Relaxed point defects in LuBiO4 (P2/c)

Each is one defect in a periodic cell, named by the atoms that it adds and removes. Nearby atoms may have rearranged, and its site needn't be the most stable one. Unless it was free, the lattice is the bulk crystal's, which may come from another functional.

Lu in place of one O atom (Bi16Lu17O63, charge +5), loosely relaxed in r2SCAN:
96
Lattice="0 10.8295 0 -10.3644 5.4148 -0.2305 -0.6888 5.4148 10.7856" pbc="T T T"
O -6.414 13.758 -0.076
O -3.767 10.685 0.046
O -9.162 10.648 0.081
O -1.41 8.396 0.165
O -3.899 5.105 0.254
O -9.224 5.262 0.253
O -0.759 3.063 0.387
Lu -5.203 12.179 1.146
Bi -7.867 14.731 1.142
Bi -2.546 3.916 1.274
Lu -5.223 6.615 1.269
Bi -2.811 9.375 1.319
Bi -8.018 9.493 1.318
Lu -0.143 6.74 1.417
Lu -0.264 1.116 1.843
O -6.427 10.5 2.068
O -6.701 5.196 2.253
O -9.288 8.241 2.404
O -4.114 8.286 2.417
O -9.25 13.73 2.384
O -4.041 13.762 2.369
O -1.41 5.145 2.474
O -1.558 10.444 2.54
O -6.658 7.934 2.58
O -6.63 13.304 2.605
O -9.161 10.963 2.765
O -4.136 11.053 2.796
O -4.16 5.655 2.911
O -1.474 7.806 2.932
O -1.527 2.459 2.983
O -9.368 16.406 3.034
Bi -7.985 6.874 3.792
Lu -5.447 9.521 3.846
Bi -8.01 12.346 3.844
Lu -10.609 9.476 3.891
Lu -5.451 14.932 3.855
Bi -2.862 6.756 4.031
Bi -2.948 12.198 4.017
Lu -0.287 9.395 4.145
O -6.732 11.114 4.845
O -6.834 16.476 4.952
O -9.337 7.842 5.098
O -4.178 7.983 5.086
O -1.67 11.006 5.135
O -9.407 13.25 5.074
O -4.212 13.412 5.091
O -1.607 5.573 5.184
O -6.755 8.376 5.31
O -6.841 13.786 5.348
O -4.268 5.245 5.516
O -4.304 10.664 5.495
O -9.47 10.543 5.571
O -1.584 13.734 5.606
O -1.595 8.251 5.662
O -9.687 15.849 5.664
Lu -5.606 6.788 6.514
Bi -8.185 9.255 6.502
Bi -2.993 9.481 6.508
Lu -10.732 12.127 6.513
Lu -5.524 12.232 6.474
Bi -8.185 14.846 6.555
Bi -2.942 14.919 6.57
Lu -0.445 12.172 6.774
O -6.951 10.647 7.545
O -6.951 16.087 7.606
O -4.194 8.364 7.798
O -1.927 10.706 7.77
O -4.248 13.867 7.792
O -9.551 19.232 7.809
O -1.834 5.255 7.907
O -9.391 13.662 7.899
O -6.918 7.969 8.023
O -6.693 13.463 8.006
O -9.615 16.597 8.195
O -4.531 16.586 8.17
O -4.602 11.221 8.311
O -9.669 11.147 8.389
O -1.699 13.273 8.36
O -1.515 7.883 8.498
Bi -7.815 12.067 8.884
Bi -3.158 6.769 9.232
Lu -5.696 15.098 9.2
Lu -5.593 9.474 9.305
Bi -8.303 17.778 9.253
Lu -0.741 9.952 9.389
Bi -3.297 12.411 9.357
Lu -0.629 14.831 9.52
Lu -10.464 12.598 9.792
O -6.969 10.982 10.336
O -7.083 16.475 10.292
O -4.28 7.958 10.514
O -2.066 11.188 10.529
O -4.814 13.373 10.505
O -1.764 16.669 10.505
O -9.722 18.776 10.504
O -8.535 13.37 10.583

Lu in place of one O atom (Bi16Lu17O63, charge +4, atomic moments summing to 0.9 μB), loosely relaxed in r2SCAN:
96
Lattice="0 10.8295 0 -10.3644 5.4148 -0.2305 -0.6888 5.4148 10.7856" pbc="T T T"
O -1.327 2.961 0.037
O -6.586 8.355 0.045
O -9.068 10.54 0.008
O -6.383 13.796 0.041
O -9.076 5.184 0.118
O -3.899 5.248 0.188
O -1.301 8.321 0.19
O -3.935 10.583 0.237
Lu -0.087 1.414 0.922
Bi -7.821 14.717 1.141
Bi -2.695 3.982 1.234
Lu -5.255 6.831 1.23
Lu -5.204 12.176 1.218
Lu -0.102 6.636 1.314
Bi -7.864 9.446 1.289
Bi -2.567 9.501 1.351
O -9.173 7.951 2.221
O -1.333 5.01 2.32
O -6.556 10.717 2.282
O -9.189 13.634 2.333
O -6.917 5.308 2.392
O -0.847 10.418 2.367
O -3.963 8.435 2.468
O -4 13.803 2.5
O -6.453 8.127 2.709
O -9.178 10.84 2.714
O -6.578 13.377 2.693
O -1.516 7.648 2.819
O -3.859 11.079 2.83
O -1.406 2.326 2.932
O -4.214 5.701 2.879
Lu -10.353 17.217 3.587
Bi -7.937 12.207 3.771
Lu -5.324 9.656 3.916
Lu -5.504 14.988 3.941
Bi -7.635 7.028 3.997
Lu -0.322 4.162 4.108
Bi -2.982 6.815 4.085
Lu -0.333 8.913 4.092
Bi -3.022 12.42 4.142
O -9.449 12.991 4.937
O -9.356 15.815 4.944
O -1.556 5.675 5.043
O -9.6 7.797 5.01
O -6.687 11.121 4.955
O -1.561 11.158 5.04
O -6.603 16.495 5.13
O -4.339 7.986 5.16
O -4.449 13.421 5.172
O -6.926 13.796 5.378
O -6.866 8.429 5.467
O -9.472 10.474 5.501
O -4.174 5.306 5.571
O -1.763 8.251 5.561
O -4.179 10.745 5.571
O -1.819 13.779 5.556
Lu -10.778 12.08 6.524
Bi -8.227 14.897 6.525
Lu -5.606 6.78 6.729
Bi -8.25 9.421 6.724
Bi -3.07 9.412 6.704
Lu -5.683 12.209 6.667
Bi -3.107 14.886 6.805
Lu -0.594 12.264 6.902
O -9.716 13.862 7.47
O -6.921 10.623 7.698
O -1.749 10.58 7.714
O -6.983 16.048 7.704
O -1.722 5.161 7.809
O -4.505 13.808 7.848
O -9.664 19.162 7.769
O -4.426 8.381 7.871
O -9.612 16.484 8.022
O -7.04 7.951 8.135
O -7.069 13.369 8.112
O -1.819 7.884 8.2
O -9.579 11.03 8.176
O -4.443 11.095 8.274
O -1.904 13.345 8.302
O -4.451 16.473 8.295
Lu -10.951 14.937 9.096
Bi -8.376 17.62 9.244
Bi -3.215 6.894 9.347
Lu -5.772 9.557 9.343
Bi -8.315 12.229 9.285
Lu -5.825 14.934 9.374
Bi -3.269 12.279 9.473
Lu -0.616 14.897 9.478
O -9.839 13.29 10.146
O -7.068 11.08 10.417
O -1.897 11.077 10.412
O -7.063 16.539 10.373
O -9.71 18.701 10.439
O -4.567 7.93 10.543
O -4.653 13.348 10.539
O -2.046 16.421 10.466

Lu in place of one Bi atom (Bi15Lu17O64, charge -2), loosely relaxed in r2SCAN:
96
Lattice="0 10.8295 0 -10.3644 5.4148 -0.2305 -0.6888 5.4148 10.7856" pbc="T T T"
O -6.494 8.266 -0.054
O -9.095 10.734 -0.036
O -1.311 2.955 0.136
O -9.141 5.223 0.099
O -1.272 8.366 0.119
O -6.492 13.712 0.072
O -4.012 5.139 0.223
O -3.957 10.56 0.223
Lu -10.438 12.134 1.063
Lu -10.427 6.772 1.151
Lu -5.287 6.764 1.201
Lu -7.855 9.459 1.173
Bi -7.855 14.852 1.165
Bi -2.704 3.979 1.289
Bi -2.642 9.402 1.286
Lu -5.278 12.124 1.291
O -6.566 5.204 2.245
O -1.38 5.135 2.348
O -9.222 13.734 2.271
O -9.22 8.28 2.406
O -4.038 8.378 2.438
O -1.321 10.544 2.351
O -6.604 10.714 2.379
O -4.085 13.789 2.457
O -6.546 7.927 2.732
O -9.324 11.044 2.741
O -1.488 2.468 2.833
O -1.433 7.873 2.83
O -6.621 13.39 2.755
O -9.234 16.433 2.787
O -4.094 5.688 2.901
O -4.023 11.072 2.899
Bi -8.02 6.94 3.789
Lu -10.593 9.475 3.789
Bi -7.966 12.191 3.768
Lu -10.567 14.899 3.795
Lu -5.448 9.566 3.915
Lu -5.455 14.975 3.938
Bi -2.831 6.878 3.989
Bi -2.834 12.287 4.038
O -6.81 16.53 4.941
O -6.778 11.084 5.021
O -1.531 11.071 5.04
O -9.343 13.239 4.977
O -1.591 5.644 5.063
O -9.39 7.848 5.075
O -4.21 7.902 5.169
O -4.243 13.321 5.152
O -6.795 8.367 5.422
O -6.755 13.79 5.427
O -1.594 8.339 5.521
O -9.482 10.527 5.478
O -1.641 13.753 5.524
O -9.509 15.916 5.499
O -4.303 5.179 5.615
O -4.237 10.6 5.602
Lu -10.746 12.125 6.49
Bi -8.191 14.756 6.548
Lu -10.775 17.538 6.498
Lu -5.665 6.709 6.646
Bi -8.219 9.339 6.583
Lu -5.634 12.122 6.641
Bi -3.022 9.328 6.679
Bi -3.022 14.807 6.678
O -6.891 10.491 7.633
O -6.912 15.927 7.65
O -1.739 5.171 7.748
O -9.622 13.791 7.704
O -9.672 19.223 7.695
O -4.455 8.347 7.838
O -1.799 10.588 7.761
O -4.405 13.761 7.836
O -7.018 13.253 8.068
O -9.624 16.506 8.114
O -7.072 7.815 8.161
O -1.832 7.893 8.2
O -9.603 11.124 8.196
O -1.796 13.307 8.221
O -4.518 11.08 8.33
O -4.459 16.483 8.305
Lu -10.954 14.981 9.217
Lu -10.953 20.391 9.195
Lu -5.832 9.479 9.339
Bi -3.207 12.285 9.34
Lu -5.81 14.884 9.345
Bi -3.21 6.873 9.386
Bi -8.386 12.346 9.358
Bi -8.44 17.597 9.387
O -7.176 10.998 10.353
O -9.848 13.359 10.409
O -7.076 16.443 10.395
O -9.775 18.825 10.384
O -4.6 7.882 10.543
O -2.006 11.071 10.466
O -4.556 13.301 10.536
O -1.948 16.51 10.469

Bi in place of one O atom (Bi17Lu16O63, charge +1), loosely relaxed in r2SCAN:
96
Lattice="0 10.8295 0 -10.3644 5.4148 -0.2305 -0.6888 5.4148 10.7856" pbc="T T T"
O -9.41 5.552 0.038
O -6.873 8.258 0.01
O -9.334 10.198 0.074
O -1.392 8.17 0.198
O -1.136 2.624 0.302
O -3.914 5.167 0.263
O -4.314 10.517 0.312
Bi -2.863 9.346 1.106
Bi -7.836 14.851 1.113
Bi -2.604 3.923 1.209
Lu -5.261 6.734 1.239
Lu -5.212 12.31 1.235
Lu -0.109 6.61 1.34
Bi -7.705 9.7 1.334
O -9.168 7.976 1.847
Lu -0.533 11.667 1.758
O -1.326 5.008 2.358
O -6.692 5.5 2.395
O -6.461 10.888 2.398
O -9.217 13.495 2.394
O -4.003 13.842 2.443
O -4.022 8.314 2.465
O -1.585 10.085 2.545
O -6.693 8.197 2.749
O -9.086 10.801 2.695
O -6.574 13.508 2.675
O -4.089 5.692 2.899
O -4.045 11.166 2.882
O -9.401 16.262 2.868
O -1.444 2.34 3.003
O -1.236 7.51 3.077
Bi -7.986 6.761 3.617
Bi -7.973 12.353 3.757
Lu -5.401 9.629 3.929
Lu -10.592 14.677 3.901
Lu -5.454 15.074 3.905
Lu -0.266 4.028 4.034
Bi -2.863 6.814 4.06
Bi -2.911 12.277 4.139
O -9.303 7.873 4.815
O -6.809 11.188 4.994
O -6.837 16.61 5.023
O -4.181 8.044 5.133
O -1.631 10.941 5.087
O -9.324 13.202 5.123
O -4.219 13.505 5.144
O -1.665 5.483 5.179
O -6.787 13.906 5.313
O -9.536 10.511 5.417
O -6.651 8.522 5.457
O -9.562 15.9 5.532
O -4.295 5.326 5.622
O -4.276 10.775 5.555
O -1.607 13.69 5.569
O -1.595 8.225 5.661
Lu -10.712 17.579 6.432
Bi -8.178 9.408 6.472
Bi -2.993 9.486 6.489
Lu -5.552 12.338 6.543
Lu -5.635 6.848 6.615
Lu -10.699 12.101 6.565
Bi -8.153 14.84 6.563
Bi -2.951 14.916 6.595
O -6.853 10.646 7.595
O -9.52 19.148 7.622
O -1.909 10.777 7.674
O -7.048 16.185 7.713
O -4.168 8.41 7.832
O -9.559 13.864 7.759
O -4.279 13.916 7.841
O -1.9 5.314 7.907
O -6.819 13.509 7.904
O -6.921 8.037 8.039
O -9.623 10.89 8.066
O -9.658 16.637 8.161
O -4.583 11.247 8.329
O -1.704 13.352 8.26
O -4.655 16.66 8.409
O -1.512 7.852 8.466
Bi -7.914 11.947 8.907
Lu -0.692 9.851 9.14
Bi -8.294 17.813 9.204
Lu -10.949 20.331 9.193
Bi -3.1 6.823 9.283
Lu -5.643 9.468 9.347
Bi -3.202 12.382 9.334
Lu -5.898 15.032 9.285
O -2.049 10.992 10.419
Bi -9.964 13.114 10.45
O -9.829 18.701 10.354
O -4.382 7.932 10.543
O -6.96 10.866 10.452
O -4.71 13.373 10.467
O -7.395 16.401 10.479
O -2.318 16.215 10.629
O -7.081 19.035 10.639

Bi in place of one O atom (Bi17Lu16O63, charge +3), relaxed in r2SCAN:
96
Lattice="0 10.8295 0 -10.3644 5.4148 -0.2305 -0.6888 5.4148 10.7856" pbc="T T T"
O -9.321 10.556 0.028
O -6.402 13.739 -0.04
O -1.366 2.979 0.075
O -3.983 5.166 0.188
O -6.642 8.416 0.153
O -1.32 8.365 0.199
O -3.984 10.56 0.223
O -9.175 15.818 0.327
Lu -0.349 1.439 1.217
Bi -7.813 6.708 1.15
Bi -7.878 9.824 1.202
Bi -7.883 14.368 1.201
Bi -2.718 4.004 1.295
Lu -4.938 6.848 1.272
Bi -2.602 9.542 1.35
Lu -5.186 12.143 1.25
Lu -0.207 6.731 1.368
O -6.709 4.981 2.206
O -9.23 8.444 2.16
O -6.379 10.546 2.305
O -1.4 5.129 2.373
O -3.925 8.387 2.447
O -1.154 10.576 2.406
O -4.075 13.762 2.44
O -9.34 13.765 2.478
O -9.136 11.057 2.676
O -6.711 13.187 2.698
O -1.454 2.474 2.836
O -6.409 7.696 2.797
O -3.893 11.034 2.835
O -4.065 5.616 2.88
O -1.458 7.806 2.945
Lu -10.585 9.507 3.785
Lu -5.387 9.436 3.913
Lu -5.452 14.908 3.92
Bi -8.057 12.224 4.044
Bi -2.859 6.782 4.084
Bi -2.833 12.312 4.055
Bi -8.008 6.842 4.15
Lu -0.388 9.387 4.16
O -6.664 11.024 4.937
O -1.474 5.635 5.061
O -1.549 11.088 5.08
O -9.459 13.332 5.078
O -4.305 13.307 5.104
O -4.254 7.863 5.171
O -9.485 8.068 5.22
O -6.741 16.307 5.182
O -6.855 8.29 5.419
O -9.328 10.716 5.402
O -6.857 13.677 5.387
O -9.471 16.035 5.393
O -4.168 5.21 5.544
O -1.702 13.749 5.5
O -1.69 8.314 5.584
O -4.234 10.586 5.556
Bi -8.133 14.902 6.491
Bi -8.28 9.354 6.574
Lu -5.572 12.124 6.583
Lu -5.588 6.705 6.66
Lu -0.472 6.718 6.725
Bi -3.052 9.394 6.716
Bi -3.017 14.802 6.709
Lu -0.471 12.164 6.764
O -7.059 10.658 7.67
O -9.512 13.777 7.659
O -1.793 5.179 7.807
O -1.779 10.587 7.775
O -4.413 13.771 7.814
O -7.042 16.073 7.809
O -4.429 8.356 7.861
O -9.581 19.16 7.859
O -6.971 7.932 8.082
O -9.725 10.979 8.111
O -6.866 13.378 8.068
O -9.691 16.48 8.133
O -1.81 7.883 8.211
O -4.482 11.066 8.264
O -1.798 13.332 8.252
O -4.518 16.471 8.311
Bi -8.37 12.28 8.86
Bi -8.37 17.666 9.153
Bi -3.243 6.885 9.319
Lu -5.808 9.547 9.324
Bi -3.223 12.289 9.337
Lu -0.626 9.496 9.391
Lu -5.81 14.934 9.388
Lu -0.635 14.915 9.516
O -9.84 13.05 10.199
O -7.188 11.272 10.318
O -4.6 7.885 10.515
O -2.011 11.091 10.462
O -4.597 13.336 10.47
O -7.28 16.485 10.487
O -2.054 16.479 10.491
O -9.724 18.621 10.499

Bi in place of one O atom (Bi17Lu16O63, charge +5), loosely relaxed in r2SCAN:
96
Lattice="0 10.8295 0 -10.3644 5.4148 -0.2305 -0.6888 5.4148 10.7856" pbc="T T T"
O -9.299 10.596 -0.007
O -6.349 13.795 0.024
O -1.317 2.975 0.061
O -3.899 5.158 0.158
O -1.264 8.394 0.218
O -6.583 8.466 0.186
O -3.958 10.577 0.223
O -9.086 5.265 0.793
Bi -7.693 6.821 1.084
Lu -0.378 1.398 1.245
Bi -7.842 9.903 1.163
Bi -2.683 3.961 1.3
Lu -4.836 6.799 1.264
Bi -2.622 9.493 1.335
Lu -5.16 12.157 1.262
Bi -7.841 14.38 1.264
Lu -0.205 6.743 1.363
O -9.067 8.219 2.018
O -6.754 5.1 2.181
O -1.33 5.09 2.325
O -6.369 10.556 2.322
O -1.232 10.564 2.414
O -3.956 8.383 2.475
O -9.333 13.716 2.471
O -4.069 13.771 2.453
O -6.478 7.587 2.675
O -9.12 10.975 2.681
O -6.699 13.218 2.737
O -1.45 2.481 2.841
O -4.02 5.594 2.884
O -1.482 7.789 2.921
O -3.942 11.048 2.869
Lu -5.382 9.466 3.938
Lu -5.438 14.919 3.943
Lu -0.274 4.111 4.052
Bi -2.877 6.808 4.106
Lu -0.413 9.373 4.142
Bi -8.076 12.218 4.057
Bi -2.841 12.307 4.054
Bi -8.093 6.752 4.163
O -1.499 5.629 5.05
O -6.701 11 4.96
O -1.561 11.077 5.076
O -9.494 13.317 5.067
O -4.307 13.324 5.117
O -4.3 7.866 5.165
O -9.511 8.053 5.173
O -6.768 16.283 5.196
O -6.884 8.249 5.363
O -9.357 10.711 5.424
O -6.885 13.661 5.398
O -9.483 16.021 5.391
O -4.19 5.23 5.545
O -1.718 13.748 5.493
O -1.727 8.3 5.563
O -4.251 10.587 5.562
Bi -8.277 9.327 6.533
Bi -8.137 14.902 6.51
Lu -5.58 12.131 6.575
Lu -5.605 6.704 6.666
Lu -0.5 6.707 6.723
Bi -3.072 9.384 6.715
Lu -0.499 12.163 6.747
Bi -3.057 14.789 6.685
O -7.098 10.658 7.679
O -9.524 13.758 7.662
O -1.835 5.174 7.777
O -1.827 10.602 7.782
O -4.43 13.767 7.821
O -7.065 16.086 7.833
O -9.601 19.145 7.806
O -4.439 8.349 7.865
O -6.988 7.955 8.083
O -6.86 13.386 8.079
O -9.71 16.482 8.118
O -1.813 7.891 8.199
O -9.789 10.964 8.155
O -1.826 13.333 8.226
O -4.531 11.069 8.262
O -4.53 16.481 8.316
Bi -8.356 12.227 8.769
Bi -8.399 17.684 9.131
Bi -3.224 6.868 9.317
Lu -5.783 9.521 9.331
Bi -3.227 12.248 9.306
Lu -0.647 9.512 9.37
Lu -5.784 14.943 9.382
Lu -0.717 14.875 9.427
O -7.209 11.305 10.34
O -9.678 12.975 10.263
O -1.946 11.133 10.425
O -4.562 7.884 10.53
O -4.53 13.352 10.489
O -7.282 16.539 10.496
O -2.001 16.467 10.456
O -9.692 18.769 10.486

Bi in place of one O atom (Bi17Lu16O63, charge +7), loosely relaxed in r2SCAN:
96
Lattice="0 10.8295 0 -10.3644 5.4148 -0.2305 -0.6888 5.4148 10.7856" pbc="T T T"
O -6.356 13.681 -0.081
O -1.258 2.903 0.069
O -3.964 5.129 0.192
O -6.53 8.297 0.156
O -1.189 8.317 0.195
O -9.404 10.282 0.219
O -3.983 10.536 0.248
O -9.073 15.731 0.337
Bi -7.847 6.467 1.127
Lu -4.925 6.797 1.12
Bi -7.658 9.82 1.084
Bi -2.626 3.963 1.206
Bi -2.652 9.339 1.25
Lu -5.084 12.16 1.25
Bi -7.862 14.19 1.176
Lu -0.47 1.242 1.29
Lu -0.193 6.654 1.388
O -6.739 4.99 2.093
O -6.309 10.583 2.311
O -1.554 5.228 2.438
O -4.092 8.379 2.443
O -1.457 10.537 2.409
O -3.984 13.807 2.441
O -9.328 13.624 2.483
O -7.221 7.88 2.61
O -9.086 10.882 2.712
O -6.676 13.19 2.702
O -9.309 16.983 2.688
O -1.355 2.566 2.818
O -4.261 5.742 2.903
O -1.506 7.887 2.874
O -4.028 11.161 2.963
Lu -5.403 14.916 3.884
Bi -2.927 6.859 3.968
Lu -5.301 9.616 3.996
Bi -8.096 12.244 4.021
Bi -2.797 12.399 4.023
Lu -0.396 4.261 4.111
Lu -0.348 9.536 4.066
Bi -8.125 6.864 4.296
O -6.677 16.466 4.949
O -9.52 8.133 5.021
O -6.777 11.03 5.038
O -1.602 5.777 5.102
O -1.505 11.193 5.062
O -9.414 13.446 5.122
O -4.245 13.39 5.127
O -4.191 7.977 5.175
O -6.855 8.337 5.379
O -6.813 13.763 5.363
O -9.354 16.188 5.405
O -4.26 5.241 5.537
O -9.444 10.782 5.451
O -1.675 13.862 5.537
O -1.578 8.478 5.573
O -4.227 10.676 5.622
Bi -8.208 9.5 6.51
Bi -8.151 14.848 6.517
Lu -5.535 6.783 6.616
Lu -5.528 12.213 6.594
Lu -0.507 6.818 6.741
Bi -3.014 9.425 6.681
Bi -3.055 14.892 6.69
Lu -0.495 12.246 6.768
O -7.066 10.746 7.725
O -7.035 16.144 7.691
O -9.513 19.229 7.73
O -1.817 5.256 7.809
O -4.383 8.395 7.84
O -1.857 10.714 7.81
O -9.513 13.818 7.787
O -4.356 13.793 7.841
O -6.906 7.988 8.038
O -6.875 13.46 8.052
O -1.791 7.968 8.206
O -9.788 11.106 8.2
O -9.736 16.542 8.185
O -4.558 11.153 8.328
O -1.745 13.391 8.251
O -4.517 16.518 8.288
Bi -8.311 12.289 8.862
Bi -8.294 17.697 9.048
Bi -3.168 6.862 9.284
Lu -5.737 9.522 9.306
Bi -3.126 12.26 9.269
Lu -5.72 14.961 9.333
Lu -0.67 9.562 9.378
Lu -0.616 14.91 9.465
O -7.197 11.246 10.344
O -7.273 16.434 10.415
O -2.049 16.389 10.447
O -4.496 7.887 10.512
O -2.02 11.026 10.506
O -4.451 13.35 10.488
O -9.677 18.493 10.47
O -9.714 12.935 10.569

Bi in place of one O atom (Bi17Lu16O63, charge -1), loosely relaxed in r2SCAN:
96
Lattice="0 10.8295 0 -10.3644 5.4148 -0.2305 -0.6888 5.4148 10.7856" pbc="T T T"
O -6.492 8.261 -0.072
O -1.275 3.105 0.143
O -3.984 10.552 0.126
O -4.137 5.114 0.155
O -1.301 8.321 0.163
O -9.285 10.541 0.153
O -9.329 5.199 0.419
Bi -7.496 14.59 0.765
Lu -0.203 1.63 1.15
Bi -7.806 9.445 1.1
Bi -2.746 4.079 1.225
Lu -5.309 6.775 1.191
Lu -5.222 12.066 1.17
Lu -0.135 6.71 1.367
Bi -2.608 9.526 1.354
O -6.57 10.643 2.236
O -9.218 8.416 2.309
O -4.076 8.387 2.301
O -1.456 5.142 2.431
O -6.843 5.264 2.405
O -4.008 13.75 2.44
O -6.5 8.063 2.601
O -1.084 10.519 2.561
O -6.605 13.281 2.564
O -9.277 13.991 2.627
Bi -9.177 16.086 2.642
O -4.166 5.607 2.775
O -3.898 11.052 2.816
O -9.316 11.218 2.81
O -1.344 2.44 2.885
O -1.553 7.775 2.957
Lu -10.541 9.565 3.838
Lu -5.385 9.6 3.806
Bi -8.047 12.431 3.901
Lu -5.52 14.941 3.886
Bi -2.832 12.391 3.991
Bi -2.962 6.676 4.053
Bi -7.717 7.181 4.094
Lu -0.684 9.145 4.441
O -6.809 11.118 4.865
O -4.379 7.853 4.961
O -1.57 5.608 5.143
O -9.566 13.245 5.147
O -4.278 13.325 5.106
O -9.67 16.059 5.054
O -6.65 16.479 5.138
O -9.392 8.054 5.213
O -1.901 10.971 5.228
O -6.871 13.74 5.219
O -6.734 8.516 5.399
O -4.194 5.19 5.505
O -1.648 13.719 5.486
O -9.48 10.647 5.558
O -4.503 10.552 5.586
O -1.91 8.17 5.843
Lu -5.69 12.204 6.524
Bi -8.247 14.954 6.526
Lu -10.774 17.567 6.455
Lu -5.544 6.755 6.646
Bi -8.268 9.415 6.648
Bi -3.126 9.632 6.744
Lu -10.782 12.106 6.675
Bi -2.971 14.831 6.688
O -6.934 10.674 7.617
O -4.327 8.324 7.835
O -1.64 10.531 7.793
O -4.392 13.775 7.78
O -9.613 19.146 7.833
O -1.717 5.113 7.887
O -7.026 8.015 7.882
O -9.551 13.655 7.857
O -6.928 16.236 7.864
O -6.903 13.354 8.05
O -9.642 16.462 8.068
O -4.327 11.057 8.173
O -1.772 13.292 8.217
O -4.377 16.438 8.205
O -9.589 10.959 8.334
O -1.664 7.791 8.449
Bi -8.247 17.6 9.102
Lu -5.744 9.524 9.163
Bi -8.341 12.375 9.189
Lu -10.932 14.921 9.216
Bi -3.188 6.813 9.344
Lu -5.788 14.923 9.293
Lu -10.941 20.297 9.335
Bi -3.193 12.349 9.366
O -7.217 10.967 10.308
O -4.664 13.247 10.436
O -9.72 13.34 10.45
O -9.672 18.616 10.423
O -6.841 18.829 10.389
O -2.077 11.07 10.523
O -7.322 16.281 10.454
O -4.422 7.908 10.568
O -2.032 16.48 10.606

Bi in place of one O atom (Bi17Lu16O63, charge +2, atomic moments summing to 0.9 μB), loosely relaxed in r2SCAN:
96
Lattice="0 10.8295 0 -10.3644 5.4148 -0.2305 -0.6888 5.4148 10.7856" pbc="T T T"
O -6.814 8.237 -0.094
O -9.38 10.18 0.058
O -9.458 5.483 0.156
O -1.364 8.129 0.209
O -4.031 5.136 0.257
O -4.276 10.528 0.287
O -1.209 2.485 0.421
Bi -2.846 9.318 1.079
Bi -7.868 14.828 1.143
Bi -2.625 3.966 1.157
Lu -5.283 6.755 1.218
Lu -5.222 12.285 1.214
Bi -7.751 9.608 1.26
Lu -0.116 6.577 1.364
O -9.145 7.922 1.83
Lu -0.548 11.635 1.865
O -6.512 10.835 2.323
O -1.364 4.994 2.379
O -6.697 5.486 2.375
O -4.033 8.304 2.421
O -9.233 13.473 2.397
O -3.938 13.803 2.436
O -1.651 10.067 2.592
O -6.666 8.166 2.696
O -9.115 10.762 2.707
O -6.577 13.473 2.668
O -4.107 5.682 2.863
O -4.095 11.185 2.877
O -9.397 16.224 2.939
O -1.352 2.321 3.131
O -1.241 7.499 3.098
Bi -7.987 6.773 3.573
Bi -7.992 12.309 3.73
Lu -5.377 9.616 3.862
Lu -10.618 14.658 3.938
Lu -5.455 15.047 3.872
Bi -2.878 6.781 4.039
Lu -0.281 4.061 4.084
Bi -2.933 12.301 4.111
O -9.249 7.917 4.858
O -6.829 11.139 4.958
O -6.901 16.576 5.018
O -4.134 8.057 5.106
O -1.675 10.964 5.113
O -9.298 13.217 5.118
O -4.223 13.511 5.134
O -1.661 5.524 5.206
O -6.762 13.891 5.32
O -6.578 8.491 5.413
O -9.554 10.537 5.537
O -4.311 10.755 5.529
O -4.292 5.331 5.565
O -1.616 13.744 5.611
O -9.664 15.896 5.589
O -1.561 8.257 5.75
Bi -8.118 9.363 6.386
Lu -10.72 17.661 6.44
Bi -2.987 9.534 6.477
Lu -5.548 12.316 6.498
Bi -8.129 14.911 6.489
Lu -5.601 6.832 6.589
Lu -10.687 12.159 6.594
Bi -2.954 14.969 6.606
O -6.927 10.665 7.576
O -1.914 10.826 7.694
O -6.976 16.155 7.673
O -9.495 19.316 7.684
O -4.12 8.399 7.82
O -9.445 13.899 7.794
O -4.243 13.895 7.824
O -1.853 5.334 7.914
O -6.744 13.491 7.911
O -6.894 8.018 7.997
O -9.588 16.735 8.113
O -4.593 11.231 8.3
O -1.66 13.347 8.307
O -9.743 11.199 8.355
O -4.593 16.626 8.356
O -1.444 7.873 8.615
Bi -7.865 12.054 8.893
Lu -0.589 9.93 9.089
Bi -8.27 17.876 9.223
Bi -3.103 6.821 9.301
Lu -5.656 9.482 9.29
Bi -3.186 12.354 9.295
Lu -5.878 15.04 9.281
Lu -10.965 20.324 9.258
Bi -10.181 12.97 10.329
O -7.032 10.907 10.394
O -2.108 10.9 10.429
O -4.676 13.356 10.443
O -7.391 16.411 10.433
O -9.819 18.684 10.388
O -4.406 7.953 10.501
O -2.306 16.177 10.615
O -7.076 19.071 10.626
